Relaxed point defects in ScCoSi (Pnma)

Each is one defect in a periodic cell, named by the atoms that it adds and removes. Nearby atoms may have rearranged, and its site needn't be the most stable one. Unless it was free, the lattice is the bulk crystal's, which may come from another functional.

One Sc vacancy (Co16Sc15Si16), relaxed in PBEsol:
47
Lattice="-6.3822 0 6.7294 -6.3822 0 -6.7294 6.3822 -7.9062 0" pbc="T T T"
Co -2.278 -4.915 -6.356
Sc -3.111 -2.969 -4.693
Si -1.211 -5.023 -4.252
Si -7.593 -0.906 -4.252
Co -5.369 -0.977 -3.785
Co -0.943 -6.918 -2.99
Co -7.358 -2.954 -2.993
Co -0.976 -2.976 -2.993
Si 1.307 -6.918 -2.606
Si -5.08 -2.978 -2.645
Sc -3.207 -4.941 -2.132
Sc -9.589 -0.989 -2.132
Sc -3.24 -0.993 -2.08
Sc -0.052 -4.93 -1.333
Sc -6.434 -0.999 -1.333
Sc -6.42 -4.98 -1.243
Si -1.869 -6.918 -0.78
Si -8.268 -2.958 -0.77
Si -1.885 -2.972 -0.77
Si 4.497 -6.918 -0.692
Co -4.105 -6.918 -0.437
Co 2.216 -6.918 -0.412
Co -4.177 -2.985 -0.422
Co -2.216 -4.947 0.379
Co -8.598 -0.983 0.379
Co -2.278 -1.015 0.374
Si -4.504 -4.972 0.738
Si 1.866 -4.941 0.735
Si -10.887 -0.957 0.738
Si -4.516 -0.989 0.735
Sc 0.038 -6.918 1.285
Sc 0.067 -2.989 1.289
Sc -6.316 -2.941 1.289
Sc 3.282 -6.918 2.024
Sc -3.111 -2.961 2.036
Sc -3.186 -6.918 2.071
Si -1.311 -4.952 2.613
Si -7.693 -0.978 2.613
Co -5.369 -4.953 2.944
Co 0.959 -4.945 2.951
Co -5.424 -0.984 2.951
Co -0.964 -6.918 3.794
Si 1.318 -6.918 4.103
Si -5.08 -2.951 4.085
Sc -3.24 -4.937 4.649
Sc -6.42 -0.95 5.486
Co -4.177 -2.944 6.308

One Co vacancy (Co15Sc16Si16), relaxed in PBEsol:
47
Lattice="-6.3822 0 6.7294 -6.3822 0 -6.7294 6.3822 -7.9062 0" pbc="T T T"
Co -2.195 -4.907 -6.287
Sc 0.058 -6.918 -5.442
Sc -3.141 -2.956 -4.655
Si -1.314 -4.934 -4.1
Si -7.696 -0.996 -4.1
Co -5.422 -1.006 -3.784
Co -0.979 -6.918 -2.955
Co -7.342 -2.974 -2.943
Co -0.959 -2.956 -2.943
Si 1.282 -6.918 -2.755
Si -5.066 -2.974 -2.617
Sc -3.25 -4.953 -2.065
Sc -9.632 -0.977 -2.065
Sc -3.244 -0.943 -2.024
Sc -6.439 -4.949 -1.292
Sc -0.091 -4.917 -1.323
Sc -6.473 -1.013 -1.323
Si -1.888 -6.918 -0.751
Si 4.509 -6.918 -0.656
Si -8.268 -2.967 -0.743
Si -1.886 -2.963 -0.743
Co -4.156 -6.918 -0.409
Co -4.154 -2.959 -0.431
Co -2.223 -4.95 0.409
Co -8.605 -0.98 0.409
Co -2.195 -1.023 0.442
Si -4.501 -4.935 0.734
Si 1.879 -4.92 0.724
Si -10.883 -0.994 0.734
Si -4.503 -1.01 0.724
Sc 0.028 -6.918 1.259
Sc -6.334 -2.953 1.304
Sc 0.048 -2.977 1.304
Sc 3.232 -6.918 1.958
Sc -3.141 -6.918 2.076
Sc -3.141 -2.974 2.075
Si -1.314 -4.951 2.627
Si -7.696 -0.979 2.627
Co 0.972 -4.954 2.948
Co -5.422 -4.924 2.946
Co -5.41 -0.976 2.948
Co -0.991 -6.918 3.805
Si 1.313 -6.918 4.098
Si -5.066 -2.955 4.112
Sc -3.244 -4.986 4.705
Sc -6.439 -0.981 5.438
Co -4.154 -2.971 6.299

One Si vacancy (Co16Sc16Si15), relaxed in PBEsol:
47
Lattice="-6.3822 0 6.7294 -6.3822 0 -6.7294 6.3822 -7.9062 0" pbc="T T T"
Co -2.203 -4.91 -6.316
Sc 0.064 -6.918 -5.384
Sc -3.138 -2.958 -4.644
Si -1.283 -4.924 -4.095
Si -7.666 -1.005 -4.095
Co -5.377 -1.094 -3.839
Co -1.116 -6.918 -2.961
Co -7.338 -2.983 -2.946
Co -0.956 -2.947 -2.946
Si -5.067 -2.973 -2.595
Sc -3.238 -4.962 -2.07
Sc -9.621 -0.967 -2.07
Sc -3.269 -0.942 -2.054
Sc 0.001 -5.063 -1.411
Sc -6.381 -0.867 -1.411
Sc -6.431 -4.956 -1.284
Si -1.862 -2.983 -0.775
Si -8.244 -2.946 -0.775
Si -1.886 -6.918 -0.717
Si 4.513 -6.918 -0.715
Co -4.159 -6.918 -0.408
Co -4.128 -2.964 -0.409
Co 2.275 -6.918 -0.285
Co -2.207 -4.945 0.401
Co -8.589 -0.985 0.401
Co -2.203 -1.02 0.413
Si -4.475 -4.942 0.728
Si 1.889 -4.929 0.745
Si -10.857 -0.988 0.728
Si -4.494 -1 0.745
Sc 0.04 -6.918 1.294
Sc -6.333 -2.952 1.278
Sc 0.049 -2.978 1.278
Sc -3.197 -6.918 2.114
Sc 3.263 -6.918 2.086
Sc -3.138 -2.972 2.085
Si -1.321 -4.946 2.624
Si -7.703 -0.984 2.624
Co -5.377 -4.836 2.89
Co 0.967 -4.941 2.957
Co -5.416 -0.989 2.957
Co -1.002 -6.918 3.779
Si 1.29 -6.918 4.105
Si -5.067 -2.957 4.135
Sc -3.269 -4.987 4.676
Sc -6.431 -0.974 5.446
Co -4.128 -2.966 6.32
